Relaxed structures from a DFT study of an adlayer of atomic B on Rh(211)

They can include metastable forms and reference structures, such as a clean host or a free molecule. Learned potentials proposed many of the starting structures, and made any amorphous part.

A slab (B12Rh72), relaxed in rev-vdW-DF2 with the first 36 atoms held:
84
Lattice="10.4379 0 0 -2.0876 10.227 0 0 0 25" pbc="T T F"
Rh 9.394 0.852 6
Rh 7.307 2.557 6
Rh 5.219 4.261 6
Rh 3.131 5.966 6
Rh 1.044 7.67 6
Rh -1.044 9.375 6
Rh 3.479 0 6.778
Rh 1.392 1.704 6.778
Rh -0.696 3.409 6.778
Rh 7.654 5.114 6.778
Rh 5.567 6.818 6.778
Rh 3.479 8.523 6.778
Rh 5.915 0.852 7.556
Rh 3.827 2.557 7.556
Rh 1.74 4.261 7.556
Rh -0.348 5.966 7.556
Rh 8.002 7.67 7.556
Rh 5.915 9.375 7.556
Rh 0 0 8.334
Rh 8.35 1.704 8.334
Rh 6.263 3.409 8.334
Rh 4.175 5.114 8.334
Rh 2.088 6.818 8.334
Rh 0 8.523 8.334
Rh 2.436 0.852 9.112
Rh 0.348 2.557 9.112
Rh 8.698 4.261 9.112
Rh 6.611 5.966 9.112
Rh 4.523 7.67 9.112
Rh 2.436 9.375 9.112
Rh 6.959 0 9.89
Rh 4.871 1.704 9.89
Rh 2.783 3.409 9.89
Rh 0.696 5.114 9.89
Rh -1.392 6.818 9.89
Rh 6.959 8.523 9.89
Rh 9.377 0.822 10.64
Rh 7.287 2.541 10.625
Rh 5.197 4.244 10.643
Rh 3.119 5.957 10.63
Rh 1.039 7.652 10.611
Rh -1.037 9.37 10.607
Rh 1.361 1.632 11.424
Rh 9.699 3.361 11.404
Rh 7.63 5.091 11.418
Rh 5.532 6.784 11.424
Rh 3.462 8.51 11.416
Rh 1.415 10.22 11.429
Rh 5.92 0.862 12.202
Rh 3.865 2.538 12.239
Rh 1.694 4.216 12.23
Rh 7.992 7.621 12.23
Rh 5.887 9.382 12.224
Rh -0.412 5.869 12.277
Rh 8.417 1.783 13.039
Rh 0.05 8.569 12.969
Rh 0.033 0.014 13.061
Rh 6.339 3.509 13.058
Rh 4.216 5.159 13.088
Rh 2.09 6.884 13.076
B 1.97 2.373 13.27
B 6.318 6.996 13.343
B -0.611 3.82 13.412
B 7.724 5.269 13.493
Rh 2.501 9.397 13.81
Rh 4.449 7.723 13.86
B 2.448 5.172 14.077
B 0.278 6.907 14.086
Rh 2.412 0.612 14.198
B -1.588 8.548 14.158
B 9.087 0.479 14.536
Rh 7.054 0.097 14.62
Rh 0.177 2.205 14.576
B 7.041 2.192 14.624
B 4.934 3.935 14.608
Rh 4.987 1.84 14.659
Rh 6.917 8.519 14.723
Rh 0.532 4.924 14.818
Rh 8.81 6.559 14.752
Rh 2.794 3.372 14.928
Rh 8.34 3.818 14.876
Rh 6.189 5.646 14.866
B 3.989 0.25 15.355
B 1.076 3.323 15.961

A slab (B18Rh72), relaxed in rev-vdW-DF2 with the first 36 atoms held:
90
Lattice="10.4379 0 0 -2.0876 10.227 0 0 0 25" pbc="T T F"
Rh 9.394 0.852 6
Rh 7.307 2.557 6
Rh 5.219 4.261 6
Rh 3.131 5.966 6
Rh 1.044 7.67 6
Rh -1.044 9.375 6
Rh 3.479 0 6.778
Rh 1.392 1.704 6.778
Rh -0.696 3.409 6.778
Rh 7.654 5.114 6.778
Rh 5.567 6.818 6.778
Rh 3.479 8.523 6.778
Rh 5.915 0.852 7.556
Rh 3.827 2.557 7.556
Rh 1.74 4.261 7.556
Rh -0.348 5.966 7.556
Rh 8.002 7.67 7.556
Rh 5.915 9.375 7.556
Rh 0 0 8.334
Rh 8.35 1.704 8.334
Rh 6.263 3.409 8.334
Rh 4.175 5.114 8.334
Rh 2.088 6.818 8.334
Rh 0 8.523 8.334
Rh 2.436 0.852 9.112
Rh 0.348 2.557 9.112
Rh 8.698 4.261 9.112
Rh 6.611 5.966 9.112
Rh 4.523 7.67 9.112
Rh 2.436 9.375 9.112
Rh 6.959 0 9.89
Rh 4.871 1.704 9.89
Rh 2.783 3.409 9.89
Rh 0.696 5.114 9.89
Rh -1.392 6.818 9.89
Rh 6.959 8.523 9.89
Rh 9.392 0.856 10.62
Rh 7.286 2.561 10.618
Rh 5.19 4.231 10.663
Rh 3.129 5.97 10.653
Rh 1.031 7.655 10.654
Rh -1.041 9.363 10.661
Rh 1.375 1.661 11.377
Rh 9.743 3.373 11.434
Rh 7.59 5.072 11.445
Rh 5.528 6.788 11.441
Rh 3.464 8.48 11.461
Rh 1.388 10.179 11.47
Rh 5.915 0.836 12.177
Rh 1.779 4.269 12.217
Rh -0.378 5.945 12.245
Rh 5.869 9.388 12.165
Rh 3.824 2.53 12.269
Rh 7.906 7.708 12.312
Rh 8.343 1.71 12.902
Rh 0.011 0.254 13.118
Rh 6.247 3.28 13.129
Rh 0.005 8.599 13.119
Rh 4.303 5.133 13.186
Rh 2.11 6.825 13.178
B 1.569 2.442 13.272
B 7.633 5.914 13.345
B 0.238 3.855 13.476
B 5.808 6.61 13.479
B 4.599 8.985 13.736
B 4.602 1.208 13.788
Rh 8.672 4.129 13.881
Rh 2.622 9.353 13.902
Rh 2.519 0.807 14.119
B 0.278 6.882 14.119
B -1.714 8.869 14.166
Rh 6.676 8.926 14.647
Rh 2.704 3.637 14.741
B 4.891 3.658 14.708
B 2.848 5.709 14.66
Rh 6.899 0.744 14.839
B 9.063 0.8 14.77
Rh 8.683 6.905 14.876
Rh 4.454 7.256 14.882
Rh 0.28 2.221 15.022
Rh 0.477 5.156 15.117
Rh 6.474 5.232 15.098
B 8.405 2.273 15.443
B 6.507 2.857 15.396
B 6.399 7.195 15.608
Rh 4.55 1.897 15.66
B 2.314 1.899 15.773
B 8.793 5.136 15.929
B 9.473 3.588 15.99
B 7.803 3.753 16.043

A slab (B18Rh72), relaxed in rev-vdW-DF2 with the first 36 atoms held:
90
Lattice="10.4379 0 0 -2.0876 10.227 0 0 0 25" pbc="T T F"
Rh 9.394 0.852 6
Rh 7.307 2.557 6
Rh 5.219 4.261 6
Rh 3.131 5.966 6
Rh 1.044 7.67 6
Rh -1.044 9.375 6
Rh 3.479 0 6.778
Rh 1.392 1.704 6.778
Rh -0.696 3.409 6.778
Rh 7.654 5.114 6.778
Rh 5.567 6.818 6.778
Rh 3.479 8.523 6.778
Rh 5.915 0.852 7.556
Rh 3.827 2.557 7.556
Rh 1.74 4.261 7.556
Rh -0.348 5.966 7.556
Rh 8.002 7.67 7.556
Rh 5.915 9.375 7.556
Rh 0 0 8.334
Rh 8.35 1.704 8.334
Rh 6.263 3.409 8.334
Rh 4.175 5.114 8.334
Rh 2.088 6.818 8.334
Rh 0 8.523 8.334
Rh 2.436 0.852 9.112
Rh 0.348 2.557 9.112
Rh 8.698 4.261 9.112
Rh 6.611 5.966 9.112
Rh 4.523 7.67 9.112
Rh 2.436 9.375 9.112
Rh 6.959 0 9.89
Rh 4.871 1.704 9.89
Rh 2.783 3.409 9.89
Rh 0.696 5.114 9.89
Rh -1.392 6.818 9.89
Rh 6.959 8.523 9.89
Rh 9.384 0.858 10.638
Rh 7.276 2.538 10.642
Rh 5.202 4.253 10.628
Rh 3.111 5.933 10.646
Rh 1.046 7.662 10.638
Rh -1.053 9.342 10.638
Rh 1.369 1.658 11.367
Rh 9.681 3.353 11.447
Rh 7.62 5.107 11.37
Rh 1.387 10.182 11.418
Rh 5.551 6.825 11.463
Rh 3.497 8.498 11.463
Rh 5.941 0.835 12.223
Rh 7.977 7.724 12.224
Rh 5.902 9.4 12.231
Rh -0.393 5.933 12.301
Rh 3.8 2.474 12.356
Rh 1.631 4.158 12.409
Rh 0.066 0.113 13.017
Rh 6.333 3.461 12.988
Rh 8.334 1.747 13.07
Rh 4.193 5.109 13.138
Rh 2.162 6.851 13.094
B 4.346 7.305 13.111
Rh 0.041 8.611 13.078
B 1.862 2.04 13.337
B 8.317 5.308 13.304
B 3.474 0.671 13.398
B -0.507 4.039 13.417
Rh 6.499 6.087 13.894
Rh 2.601 9.32 13.858
B 4.811 9.603 13.977
B 2.428 5.198 14.198
B 0.454 6.959 14.192
B 4.801 3.249 14.263
Rh 0.134 2.322 14.592
B -1.416 9.078 14.564
B 9.302 0.691 14.678
Rh 6.9 8.836 14.653
B 6.518 2.572 14.824
Rh 8.921 6.992 14.784
Rh 2.055 0.465 14.897
Rh 2.783 3.332 14.867
Rh 8.265 3.938 14.889
Rh 0.396 5.083 15.04
Rh 4.513 7.744 15.096
Rh 4.652 1.385 15.243
Rh 7.362 0.84 15.461
B 3.736 9.73 15.478
B 6.377 7.016 15.721
B 7.506 5.862 16.031
B 1.466 2.212 16.075
B 9.087 5.36 16.131
B 3.032 1.718 16.329

A slab (B18Rh72), relaxed in rev-vdW-DF2 with the first 36 atoms held:
90
Lattice="10.4379 0 0 -2.0876 10.227 0 0 0 25" pbc="T T F"
Rh 9.394 0.852 6
Rh 7.307 2.557 6
Rh 5.219 4.261 6
Rh 3.131 5.966 6
Rh 1.044 7.67 6
Rh -1.044 9.375 6
Rh 3.479 0 6.778
Rh 1.392 1.704 6.778
Rh -0.696 3.409 6.778
Rh 7.654 5.114 6.778
Rh 5.567 6.818 6.778
Rh 3.479 8.523 6.778
Rh 5.915 0.852 7.556
Rh 3.827 2.557 7.556
Rh 1.74 4.261 7.556
Rh -0.348 5.966 7.556
Rh 8.002 7.67 7.556
Rh 5.915 9.375 7.556
Rh 0 0 8.334
Rh 8.35 1.704 8.334
Rh 6.263 3.409 8.334
Rh 4.175 5.114 8.334
Rh 2.088 6.818 8.334
Rh 0 8.523 8.334
Rh 2.436 0.852 9.112
Rh 0.348 2.557 9.112
Rh 8.698 4.261 9.112
Rh 6.611 5.966 9.112
Rh 4.523 7.67 9.112
Rh 2.436 9.375 9.112
Rh 6.959 0 9.89
Rh 4.871 1.704 9.89
Rh 2.783 3.409 9.89
Rh 0.696 5.114 9.89
Rh -1.392 6.818 9.89
Rh 6.959 8.523 9.89
Rh 9.39 0.856 10.625
Rh 7.283 2.559 10.611
Rh 1.035 7.656 10.648
Rh 5.197 4.23 10.662
Rh 3.124 5.965 10.666
Rh -1.052 9.363 10.661
Rh 1.365 1.658 11.386
Rh 9.735 3.391 11.43
Rh 3.449 8.477 11.449
Rh 7.656 5.119 11.456
Rh 5.532 6.756 11.472
Rh 1.386 10.18 11.463
Rh 5.893 0.838 12.161
Rh 1.76 4.272 12.238
Rh -0.377 5.966 12.238
Rh 5.854 9.421 12.196
Rh 3.807 2.524 12.265
Rh 7.939 7.684 12.286
Rh 8.361 1.746 12.906
Rh 0.015 0.214 13.122
B 6.428 5.406 13.08
Rh 0 8.595 13.108
Rh 4.295 5.115 13.185
Rh 2.108 6.821 13.202
B 1.563 2.458 13.276
Rh 6.194 3.237 13.256
B 5.803 7.61 13.299
B 0.161 3.824 13.453
B 4.602 1.228 13.797
Rh 8.598 4.221 13.826
B 4.573 8.998 13.81
Rh 2.601 9.366 13.892
Rh 2.507 0.814 14.103
B 0.232 6.888 14.118
B -1.668 8.859 14.239
B 9.054 0.814 14.696
B 2.882 5.721 14.675
Rh 6.727 8.909 14.74
Rh 6.883 0.74 14.805
Rh 2.69 3.644 14.771
B 4.82 3.648 14.845
Rh 8.575 6.877 14.807
Rh 4.5 7.223 14.889
Rh 0.271 2.207 15.011
Rh 0.435 5.145 15.072
Rh 6.391 5.115 15.218
B 8.396 2.275 15.366
B 6.479 2.792 15.484
B 6.468 7.098 15.581
Rh 4.505 1.845 15.706
B 2.289 1.877 15.773
B 8.723 5.117 15.831
B 9.456 3.597 15.924
B 7.796 3.712 16.049

A slab (B18Rh72), relaxed in rev-vdW-DF2 with the first 36 atoms held:
90
Lattice="10.4379 0 0 -2.0876 10.227 0 0 0 25" pbc="T T F"
Rh 9.394 0.852 6
Rh 7.307 2.557 6
Rh 5.219 4.261 6
Rh 3.131 5.966 6
Rh 1.044 7.67 6
Rh -1.044 9.375 6
Rh 3.479 0 6.778
Rh 1.392 1.704 6.778
Rh -0.696 3.409 6.778
Rh 7.654 5.114 6.778
Rh 5.567 6.818 6.778
Rh 3.479 8.523 6.778
Rh 5.915 0.852 7.556
Rh 3.827 2.557 7.556
Rh 1.74 4.261 7.556
Rh -0.348 5.966 7.556
Rh 8.002 7.67 7.556
Rh 5.915 9.375 7.556
Rh 0 0 8.334
Rh 8.35 1.704 8.334
Rh 6.263 3.409 8.334
Rh 4.175 5.114 8.334
Rh 2.088 6.818 8.334
Rh 0 8.523 8.334
Rh 2.436 0.852 9.112
Rh 0.348 2.557 9.112
Rh 8.698 4.261 9.112
Rh 6.611 5.966 9.112
Rh 4.523 7.67 9.112
Rh 2.436 9.375 9.112
Rh 6.959 0 9.89
Rh 4.871 1.704 9.89
Rh 2.783 3.409 9.89
Rh 0.696 5.114 9.89
Rh -1.392 6.818 9.89
Rh 6.959 8.523 9.89
Rh 9.381 0.834 10.639
Rh 7.314 2.526 10.627
Rh 5.211 4.255 10.636
Rh 3.123 5.971 10.649
Rh -1.038 9.35 10.635
Rh 1.044 7.651 10.652
Rh 1.372 1.641 11.439
Rh 9.712 3.341 11.397
Rh 7.648 5.095 11.399
Rh 5.527 6.779 11.394
Rh 3.441 8.527 11.463
Rh 1.378 10.198 11.453
Rh 5.913 0.875 12.181
Rh 3.893 2.497 12.227
Rh 5.856 9.352 12.239
Rh 1.841 4.213 12.311
Rh -0.379 5.959 12.254
Rh 7.971 7.595 12.261
Rh 6.351 3.486 12.934
Rh 10.422 0.007 12.983
Rh 8.318 1.806 13.15
Rh 2.199 6.875 13.119
Rh -0.014 8.606 13.088
B -0.012 4.057 13.189
Rh 4.393 5.165 13.15
B 2.001 2.218 13.328
B 6.221 6.867 13.311
B 4.385 9.851 13.778
B 7.986 6.422 13.992
Rh 2.336 9.621 13.959
B 0.447 6.907 14.086
B 6.466 10.213 14.051
Rh 8.56 4.443 14.155
B 2.751 5.185 14.222
Rh 4.486 7.75 14.153
Rh 0.107 2.447 14.608
Rh 2.025 0.598 14.695
B 5.196 3.856 14.672
Rh 5.589 1.739 14.771
Rh 3.168 3.166 14.787
Rh 7.167 8.367 14.83
B -1.229 9.053 14.811
Rh 0.837 5.048 14.863
B 10.265 0.259 15.114
Rh 6.261 5.743 15.093
B 6.879 3.5 15.221
B 3.857 0.957 15.283
Rh -1.049 7.018 15.348
B 8.886 1.263 15.437
Rh 5.185 9.983 15.669
B 5.535 7.715 15.837
B 7.342 1.905 15.894
B 8.546 3.026 15.878
B -0.573 3.994 15.9

A slab (B22Rh72), relaxed in rev-vdW-DF2 with the first 36 atoms held:
94
Lattice="10.4379 0 0 -2.0876 10.227 0 0 0 25" pbc="T T F"
Rh 9.394 0.852 6
Rh 7.307 2.557 6
Rh 5.219 4.261 6
Rh 3.131 5.966 6
Rh 1.044 7.67 6
Rh -1.044 9.375 6
Rh 3.479 0 6.778
Rh 1.392 1.704 6.778
Rh -0.696 3.409 6.778
Rh 7.654 5.114 6.778
Rh 5.567 6.818 6.778
Rh 3.479 8.523 6.778
Rh 5.915 0.852 7.556
Rh 3.827 2.557 7.556
Rh 1.74 4.261 7.556
Rh -0.348 5.966 7.556
Rh 8.002 7.67 7.556
Rh 5.915 9.375 7.556
Rh 0 0 8.334
Rh 8.35 1.704 8.334
Rh 6.263 3.409 8.334
Rh 4.175 5.114 8.334
Rh 2.088 6.818 8.334
Rh 0 8.523 8.334
Rh 2.436 0.852 9.112
Rh 0.348 2.557 9.112
Rh 8.698 4.261 9.112
Rh 6.611 5.966 9.112
Rh 4.523 7.67 9.112
Rh 2.436 9.375 9.112
Rh 6.959 0 9.89
Rh 4.871 1.704 9.89
Rh 2.783 3.409 9.89
Rh 0.696 5.114 9.89
Rh -1.392 6.818 9.89
Rh 6.959 8.523 9.89
Rh 9.386 0.842 10.625
Rh 7.298 2.547 10.626
Rh 5.207 4.252 10.638
Rh 3.115 5.948 10.646
Rh 1.03 7.651 10.646
Rh -1.051 9.361 10.638
Rh 1.367 1.659 11.4
Rh 9.712 3.372 11.381
Rh 7.615 5.08 11.4
Rh 5.531 6.775 11.427
Rh 3.448 8.483 11.416
Rh 1.357 10.182 11.426
Rh 5.906 0.927 12.241
Rh 5.99 9.382 12.24
Rh 3.79 2.551 12.272
Rh 1.675 4.171 12.325
Rh -0.423 5.883 12.325
Rh 8.005 7.632 12.272
Rh 8.448 1.824 13.027
Rh 0.094 0.104 13.059
Rh 6.347 3.522 13.06
Rh 4.248 5.168 13.089
Rh 2.125 6.864 13.08
Rh 0.041 8.605 13.089
B 4.156 9.351 13.181
B 3.693 0.758 13.326
B 6.271 7.171 13.328
B 1.826 2.036 13.392
B -0.374 3.808 13.369
B 7.89 5.595 13.395
B 2.522 5.2 14.157
B 0.415 6.919 14.158
Rh 4.437 7.595 14.264
Rh 2.381 9.272 14.267
B 9.161 0.583 14.589
B 7.089 2.272 14.591
B 4.936 3.911 14.582
B -1.33 9.027 14.579
Rh 0.103 2.211 14.741
Rh 8.409 3.948 14.748
Rh 2.22 0.493 14.832
Rh 4.99 1.798 14.764
Rh 2.822 3.294 14.816
Rh 0.595 4.988 14.839
Rh 6.3 5.679 14.837
Rh 8.925 6.829 14.815
Rh 7.028 8.658 14.761
Rh 7.106 0.179 14.854
B 3.877 8.996 16.102
B 5.298 8.16 16.178
B 2.776 10.223 16.18
B 3.656 1.087 16.453
B 1.097 3.042 16.494
B -0.272 3.917 16.493
B 9.038 5.085 16.497
B 6.613 7.201 16.452
B 2.365 2.042 16.591
B 7.803 6.124 16.594

A slab (B22Rh72), relaxed in rev-vdW-DF2 with the first 36 atoms held:
94
Lattice="10.4379 0 0 -2.0876 10.227 0 0 0 25" pbc="T T F"
Rh 9.394 0.852 6
Rh 7.307 2.557 6
Rh 5.219 4.261 6
Rh 3.131 5.966 6
Rh 1.044 7.67 6
Rh -1.044 9.375 6
Rh 3.479 0 6.778
Rh 1.392 1.704 6.778
Rh -0.696 3.409 6.778
Rh 7.654 5.114 6.778
Rh 5.567 6.818 6.778
Rh 3.479 8.523 6.778
Rh 5.915 0.852 7.556
Rh 3.827 2.557 7.556
Rh 1.74 4.261 7.556
Rh -0.348 5.966 7.556
Rh 8.002 7.67 7.556
Rh 5.915 9.375 7.556
Rh 0 0 8.334
Rh 8.35 1.704 8.334
Rh 6.263 3.409 8.334
Rh 4.175 5.114 8.334
Rh 2.088 6.818 8.334
Rh 0 8.523 8.334
Rh 2.436 0.852 9.112
Rh 0.348 2.557 9.112
Rh 8.698 4.261 9.112
Rh 6.611 5.966 9.112
Rh 4.523 7.67 9.112
Rh 2.436 9.375 9.112
Rh 6.959 0 9.89
Rh 4.871 1.704 9.89
Rh 2.783 3.409 9.89
Rh 0.696 5.114 9.89
Rh -1.392 6.818 9.89
Rh 6.959 8.523 9.89
Rh 9.391 0.835 10.621
Rh 7.29 2.55 10.621
Rh 5.205 4.255 10.649
Rh 3.12 5.952 10.636
Rh 1.032 7.656 10.636
Rh -1.047 9.36 10.649
Rh 1.357 1.661 11.399
Rh 9.704 3.363 11.435
Rh 7.618 5.071 11.398
Rh 5.525 6.762 11.446
Rh 3.476 8.519 11.39
Rh 1.345 10.175 11.446
Rh 5.882 0.947 12.25
Rh 3.779 2.583 12.267
Rh 8.037 7.628 12.267
Rh 6.014 9.361 12.25
Rh 1.644 4.186 12.356
Rh -0.403 5.857 12.356
Rh 8.376 1.736 12.967
Rh 2.149 6.894 12.973
Rh 0.131 0.081 13.071
Rh 6.316 3.554 13.071
Rh 4.158 5.184 13.149
Rh 0.072 8.52 13.149
B 4.182 9.383 13.169
B 3.679 0.795 13.321
B 6.305 7.174 13.321
B 1.91 2.026 13.352
B 7.865 5.685 13.352
B -0.307 3.885 13.456
B 2.134 5.331 14.211
B 0.62 6.567 14.211
Rh 4.453 7.606 14.208
Rh 2.386 9.293 14.208
B 9.193 0.378 14.586
B 6.882 2.265 14.586
B 4.903 3.946 14.589
B -1.29 9.003 14.589
Rh 2.228 0.547 14.849
Rh 4.862 1.827 14.813
Rh 0.055 2.195 14.792
Rh 2.728 3.432 14.775
Rh 8.402 3.901 14.792
Rh 6.353 5.702 14.848
Rh -1.359 6.768 14.775
Rh 7.08 8.538 14.813
Rh 7.081 0.149 14.961
B 8.452 1.829 15.149
Rh 0.395 4.746 15.402
B 3.785 8.898 16.041
B 5.191 8.106 16.202
B 2.729 10.118 16.201
B 1.276 3.002 16.25
B 8.949 5.26 16.25
B 3.716 0.992 16.564
B 2.512 2.015 16.587
B 7.734 6.273 16.587
B 6.491 7.248 16.564

A slab (B22Rh72), relaxed in rev-vdW-DF2 with the first 36 atoms held:
94
Lattice="10.4379 0 0 -2.0876 10.227 0 0 0 25" pbc="T T F"
Rh 9.394 0.852 6
Rh 7.307 2.557 6
Rh 5.219 4.261 6
Rh 3.131 5.966 6
Rh 1.044 7.67 6
Rh -1.044 9.375 6
Rh 3.479 0 6.778
Rh 1.392 1.704 6.778
Rh -0.696 3.409 6.778
Rh 7.654 5.114 6.778
Rh 5.567 6.818 6.778
Rh 3.479 8.523 6.778
Rh 5.915 0.852 7.556
Rh 3.827 2.557 7.556
Rh 1.74 4.261 7.556
Rh -0.348 5.966 7.556
Rh 8.002 7.67 7.556
Rh 5.915 9.375 7.556
Rh 0 0 8.334
Rh 8.35 1.704 8.334
Rh 6.263 3.409 8.334
Rh 4.175 5.114 8.334
Rh 2.088 6.818 8.334
Rh 0 8.523 8.334
Rh 2.436 0.852 9.112
Rh 0.348 2.557 9.112
Rh 8.698 4.261 9.112
Rh 6.611 5.966 9.112
Rh 4.523 7.67 9.112
Rh 2.436 9.375 9.112
Rh 6.959 0 9.89
Rh 4.871 1.704 9.89
Rh 2.783 3.409 9.89
Rh 0.696 5.114 9.89
Rh -1.392 6.818 9.89
Rh 6.959 8.523 9.89
Rh 9.391 0.854 10.615
Rh 7.294 2.541 10.621
Rh 5.21 4.259 10.636
Rh -1.06 9.352 10.644
Rh 3.114 5.947 10.652
Rh 1.033 7.651 10.65
Rh 1.363 1.657 11.432
Rh 9.71 3.373 11.381
Rh 7.622 5.076 11.395
Rh 5.526 6.78 11.415
Rh 3.44 8.471 11.4
Rh 1.35 10.177 11.404
Rh 5.909 0.857 12.256
Rh 3.809 2.554 12.278
Rh 1.683 4.193 12.313
Rh -0.399 5.912 12.325
Rh 7.966 7.626 12.327
Rh 5.929 9.388 12.26
Rh 0.037 0.065 13.014
Rh 8.473 1.821 13.038
Rh 6.354 3.498 13.033
Rh 4.271 5.197 13.094
Rh 2.155 6.928 13.13
Rh 0.023 8.619 13.07
B 4.076 9.149 13.238
B 3.913 0.715 13.257
B -0.404 3.88 13.346
B 8.116 5.561 13.346
B 6.056 7.49 13.297
B 1.927 2.184 13.372
B 2.546 5.222 14.102
B 0.435 6.989 14.208
Rh 2.314 9.289 14.42
B 7.094 2.265 14.565
B 5.017 3.945 14.57
Rh 6.39 5.737 14.575
Rh 4.431 7.589 14.586
B 9.038 0.661 14.705
B -1.247 8.892 14.681
Rh 7.031 0.161 14.777
Rh 2.214 0.532 14.794
Rh 4.973 1.84 14.81
Rh 8.426 3.925 14.764
Rh 0.636 4.976 14.838
Rh 0.149 2.226 14.852
Rh 2.82 3.359 14.888
Rh 8.956 6.784 14.891
Rh 7.039 8.697 14.917
B 0.151 0.127 15.2
B 3.804 0.475 15.965
B 1.324 3.347 16.193
B 3.243 10.202 16.249
B 6.71 6.939 16.385
B 7.791 5.761 16.467
B 5.568 8.058 16.496
B 4.417 9.147 16.511
B -0.169 3.824 16.554
B 9.043 4.814 16.642

A slab (B22Rh72), relaxed in rev-vdW-DF2 with the first 36 atoms held:
94
Lattice="10.4379 0 0 -2.0876 10.227 0 0 0 25" pbc="T T F"
Rh 9.394 0.852 6
Rh 7.307 2.557 6
Rh 5.219 4.261 6
Rh 3.131 5.966 6
Rh 1.044 7.67 6
Rh -1.044 9.375 6
Rh 3.479 0 6.778
Rh 1.392 1.704 6.778
Rh -0.696 3.409 6.778
Rh 7.654 5.114 6.778
Rh 5.567 6.818 6.778
Rh 3.479 8.523 6.778
Rh 5.915 0.852 7.556
Rh 3.827 2.557 7.556
Rh 1.74 4.261 7.556
Rh -0.348 5.966 7.556
Rh 8.002 7.67 7.556
Rh 5.915 9.375 7.556
Rh 0 0 8.334
Rh 8.35 1.704 8.334
Rh 6.263 3.409 8.334
Rh 4.175 5.114 8.334
Rh 2.088 6.818 8.334
Rh 0 8.523 8.334
Rh 2.436 0.852 9.112
Rh 0.348 2.557 9.112
Rh 8.698 4.261 9.112
Rh 6.611 5.966 9.112
Rh 4.523 7.67 9.112
Rh 2.436 9.375 9.112
Rh 6.959 0 9.89
Rh 4.871 1.704 9.89
Rh 2.783 3.409 9.89
Rh 0.696 5.114 9.89
Rh -1.392 6.818 9.89
Rh 6.959 8.523 9.89
Rh 9.384 0.83 10.644
Rh 3.116 5.968 10.629
Rh 1.028 7.652 10.637
Rh -1.043 9.365 10.64
Rh 7.297 2.534 10.657
Rh 5.194 4.247 10.654
Rh 1.371 1.659 11.373
Rh 9.723 3.38 11.385
Rh 7.598 5.038 11.445
Rh 5.528 6.793 11.387
Rh 3.467 8.539 11.474
Rh 1.401 10.202 11.45
Rh 3.835 2.562 12.212
Rh 5.902 0.843 12.312
Rh 1.7 4.213 12.322
Rh -0.381 5.887 12.326
Rh 8.024 7.638 12.288
Rh 5.9 9.472 12.254
Rh 4.242 5.208 13.044
Rh 0.103 0.116 13.065
Rh 8.463 1.853 13.08
Rh 2.102 6.882 13.068
Rh 0.087 8.562 13.101
B 2.294 9.198 13.139
Rh 6.265 3.441 13.209
B 6.175 7.546 13.199
B 1.699 2.327 13.29
B 8.159 5.607 13.346
B -0.288 3.789 13.391
B 4.739 1.577 13.814
Rh 2.818 0.741 14.033
Rh 4.346 7.865 14.013
B 2.627 5.293 14.246
B -1.625 8.728 14.209
Rh 6.372 5.866 14.542
B 0.601 7.076 14.504
B 9.178 0.596 14.579
B 4.978 4.227 14.712
Rh 7.006 0.294 14.761
Rh 0.221 2.201 14.777
B 7.295 2.367 14.764
Rh 3.009 3.361 14.799
Rh 8.506 4.033 14.769
Rh 6.871 8.72 14.842
Rh 0.711 5.018 14.87
Rh 9.022 6.815 14.881
Rh 1.998 8.773 15.142
Rh 5.359 2.241 15.581
B 4.132 8.758 15.898
B 5.348 0.035 16.024
B 3.754 0.65 15.964
B 2.556 1.769 16.205
B 5.405 7.737 16.166
B 6.725 6.825 16.416
B 1.394 2.884 16.467
B 8.011 5.854 16.541
B 0.134 3.885 16.621
B 9.323 4.911 16.577
